Relaxed structures: Fm-3m PrH2(111) on C2/c Lu2SiO5(10-1)

6 cells of PrH2(111) on 1 of Lu2SiO5(10-1), with [1-21] along [010]; the film is strained by +4.2% and −3.3% in the plane and −0.2% along its normal. The learned potential PET-MAD placed the film on the substrate, for up to three pairs of terminations. DFT then relaxed up to 6 Å on each side of the interface, with the rest of the substrate held and the rest of the film rigid, and the same atoms of each slab alone.

The interface (48 H, 32 Lu, 80 O, 24 Pr and 16 Si atoms), relaxed in r2SCAN+rVV10:
200
Lattice="6.5639 0 0 0 12.253 0 0 0 46.08" pbc="T T F"
O 2.829 3.029 7.065
O 0.461 9.154 7.054
O 1.713 0.48 7.214
O 1.578 6.607 7.215
Lu 1.611 4.588 7.792
Lu 1.675 10.714 7.792
Si 2.514 1.693 7.912
Si 0.772 7.82 7.906
O 6.145 4.114 8.013
O 3.705 10.239 8.016
O 3.861 1.162 8.714
O 5.988 7.288 8.705
Lu 5.845 2.132 8.771
Lu 4.001 8.257 8.771
O 1.479 2.293 9.084
O 1.802 8.423 9.082
O 3.683 6.1 9.444
O 6.165 12.227 9.441
Lu 5.706 5.306 9.767
Lu 4.143 11.431 9.77
O 1.338 5.066 9.954
O 1.948 11.191 9.955
O 5.825 3.161 10.59
O 4.019 9.286 10.591
Si 2.68 5.697 10.655
Si 0.605 11.823 10.652
Lu 1.616 2.904 11.162
Lu 1.667 9.032 11.161
O 3.259 4.393 11.414
O 0.022 10.518 11.41
O 0.929 0.799 11.622
O 2.354 6.926 11.622
O 5.606 5.614 12.052
O 4.241 11.74 12.053
O 3.314 1.993 12.331
O 6.532 8.121 12.333
Lu 4.964 3.484 12.541
Lu 4.882 9.611 12.541
O 0.643 3.15 13.033
O 2.638 9.276 13.033
Si 3.89 0.679 13.085
Si 5.956 6.806 13.085
Lu 0.818 1.051 13.791
Lu 2.464 7.177 13.791
O 5.199 1.282 13.873
O 4.647 7.409 13.873
O 2.813 0.205 14.204
O 0.469 6.331 14.204
O 2.813 5.099 14.43
O 0.469 11.226 14.43
O 5.199 4.022 14.762
Lu 0.818 4.253 14.843
O 4.647 10.148 14.762
Lu 2.464 10.38 14.843
Si 3.89 4.625 15.549
Si 5.956 10.751 15.549
O 0.643 2.154 15.602
O 2.638 8.281 15.602
Lu 4.964 1.82 16.093
Lu 4.882 7.946 16.093
O 3.32 3.302 16.301
O 6.526 9.429 16.301
O 4.265 5.84 16.542
O 5.581 11.967 16.542
O 0.983 4.529 17.025
O 2.299 10.656 17.025
O 3.244 0.941 17.265
O 0.038 7.067 17.265
Lu 1.6 2.423 17.473
Lu 1.682 8.55 17.473
O 5.92 2.089 17.965
Si 0.608 5.745 18.018
O 3.926 8.215 17.965
Si 2.674 11.871 18.018
Lu 4.1 6.117 18.723
Lu 5.746 12.243 18.723
O 1.365 0.222 18.805
O 1.917 6.348 18.805
O 6.095 5.27 19.136
O 3.751 11.397 19.136
O 3.751 4.038 19.363
O 6.095 10.165 19.363
O 1.365 2.961 19.694
O 1.917 9.087 19.694
Lu 5.746 3.192 19.775
Lu 4.1 9.319 19.775
O 5.92 1.093 20.534
Si 2.674 3.564 20.481
O 3.926 7.22 20.534
Si 0.608 9.69 20.481
Lu 1.588 0.782 21.024
Lu 1.695 6.895 21.05
O 3.271 2.236 21.214
O 0.014 8.364 21.216
O 2.311 4.766 21.506
O 0.984 10.909 21.476
O 5.694 3.432 21.939
O 4.15 9.547 21.94
O 0.027 5.997 22.232
O 3.228 12.126 22.24
Lu 4.983 1.339 22.369
Lu 4.866 7.452 22.379
Si 5.961 4.667 22.918
Si 3.913 10.806 22.89
O 0.739 1.107 22.964
O 2.562 7.207 22.986
O 5.316 11.474 23.419
O 4.575 5.303 23.528
Lu 2.378 5.145 23.75
Lu 0.975 11.288 23.684
O 0.312 4.31 24.235
O 0.536 9.277 24.218
O 3.051 10.466 24.25
O 2.736 3.124 24.413
O 5.185 1.974 24.471
O 4.704 8 24.508
Lu 0.804 2.066 24.869
Lu 2.438 8.175 24.906
Si 5.978 8.725 25.249
Si 3.948 2.593 25.344
Lu 4.779 11.863 25.527
O 0.316 12.251 25.515
Lu 5.154 5.845 25.616
O 2.986 6.139 25.572
O 0.209 7.413 25.834
O 3.331 1.208 25.972
O 5.364 9.854 26.241
O 4.515 3.726 26.379
H 1.928 9.244 26.818
H 1.012 2.058 27.051
H 0.579 5.287 27.17
H 4.591 7.203 27.339
H 4.517 11.778 27.63
Pr 3.186 5.445 28.168
Pr 0.249 11.649 28.187
Pr 0.174 7.389 28.333
Pr 3.66 9.545 28.337
Pr 3.302 1.447 28.388
Pr 6.406 3.501 28.399
H 2.083 3.45 28.916
H 5.62 1.27 28.993
H 5.44 5.587 29.049
H 2.452 7.531 28.975
H 5.921 9.601 29.005
H 2.466 11.566 28.965
H 4.238 3.447 29.341
H 3.413 5.495 30.588
H 3.508 9.561 30.637
H 0.222 11.606 30.565
H 3.466 1.393 30.741
H 0.11 3.45 30.682
H 0.201 7.516 30.694
Pr 2.401 3.465 31.417
Pr 2.453 7.512 31.437
Pr 5.777 9.575 31.403
Pr 2.44 11.606 31.438
Pr 5.751 1.336 31.462
Pr 5.683 5.531 31.484
H 4.644 3.425 32.228
H 1.371 5.491 32.249
H 1.437 9.56 32.24
H 4.691 11.592 32.244
H 1.414 1.399 32.253
H 4.688 7.56 32.252
H 5.738 1.398 33.782
H 2.456 3.44 33.782
H 5.738 5.482 33.782
H 2.456 7.525 33.782
H 5.738 9.567 33.782
H 2.456 11.609 33.782
Pr 1.43 1.399 34.634
Pr 4.712 3.441 34.634
Pr 1.43 5.483 34.634
Pr 4.712 7.525 34.634
Pr 1.43 9.567 34.634
Pr 4.712 11.609 34.634
H 3.672 1.4 35.505
H 0.39 3.442 35.505
H 3.672 5.484 35.505
H 0.39 7.526 35.505
H 3.672 9.568 35.505
H 0.39 11.611 35.505
H 1.446 1.392 37.081
H 4.728 3.434 37.081
H 1.446 5.476 37.081
H 4.728 7.518 37.081
H 1.446 9.56 37.081
H 4.728 11.603 37.081
Pr 3.695 1.394 37.847
Pr 0.413 3.436 37.847
Pr 3.695 5.478 37.847
Pr 0.413 7.521 37.847
Pr 3.695 9.563 37.847
Pr 0.413 11.605 37.847
H 5.933 1.393 38.778
H 2.651 3.436 38.778
H 5.933 5.478 38.778
H 2.651 7.52 38.778
H 5.933 9.562 38.778
H 2.651 11.604 38.778

The strained slab of Fm-3m PrH2(111) alone (48 H and 24 Pr atoms), relaxed in r2SCAN+rVV10:
72
Lattice="6.5639 0 0 0 12.253 0 0 0 25.6" pbc="T T F"
H 1.172 1.399 7.174
H 4.454 3.442 7.174
H 1.172 5.484 7.174
H 4.454 7.526 7.174
H 1.172 9.568 7.174
H 4.454 11.61 7.174
Pr 3.406 1.399 8.117
Pr 0.124 3.442 8.117
Pr 3.406 5.484 8.117
Pr 0.124 7.526 8.117
Pr 3.406 9.568 8.117
Pr 0.124 11.61 8.117
H 5.656 1.399 8.803
H 2.374 3.442 8.803
H 5.656 5.484 8.803
H 2.374 7.526 8.803
H 5.656 9.568 8.803
H 2.374 11.61 8.803
H 3.446 1.399 10.412
H 0.164 3.441 10.412
H 3.446 5.483 10.412
H 0.164 7.525 10.412
H 3.446 9.568 10.412
H 0.164 11.61 10.412
Pr 5.696 1.399 11.224
Pr 2.414 3.441 11.224
Pr 5.696 5.483 11.224
Pr 2.414 7.525 11.224
Pr 5.696 9.567 11.224
Pr 2.414 11.61 11.224
H 1.378 1.399 12.049
H 4.66 3.441 12.049
H 1.378 5.483 12.049
H 4.66 7.525 12.049
H 1.378 9.568 12.049
H 4.66 11.61 12.049
H 5.705 1.397 13.591
H 2.423 3.439 13.591
H 5.705 5.481 13.591
H 2.423 7.523 13.591
H 5.705 9.566 13.591
H 2.423 11.608 13.591
Pr 1.397 1.397 14.444
Pr 4.678 3.44 14.444
Pr 1.397 5.482 14.444
Pr 4.678 7.524 14.444
Pr 1.397 9.566 14.444
Pr 4.678 11.608 14.444
H 3.638 1.399 15.315
H 0.356 3.441 15.315
H 3.638 5.483 15.315
H 0.356 7.525 15.315
H 3.638 9.567 15.315
H 0.356 11.61 15.315
H 1.412 1.391 16.891
H 4.694 3.433 16.891
H 1.412 5.475 16.891
H 4.694 7.517 16.891
H 1.412 9.559 16.891
H 4.694 11.601 16.891
Pr 3.661 1.393 17.657
Pr 0.379 3.435 17.657
Pr 3.661 5.477 17.657
Pr 0.379 7.519 17.657
Pr 3.661 9.562 17.657
Pr 0.379 11.604 17.657
H 5.899 1.392 18.588
H 2.617 3.435 18.588
H 5.899 5.477 18.588
H 2.617 7.519 18.588
H 5.899 9.561 18.588
H 2.617 11.603 18.588
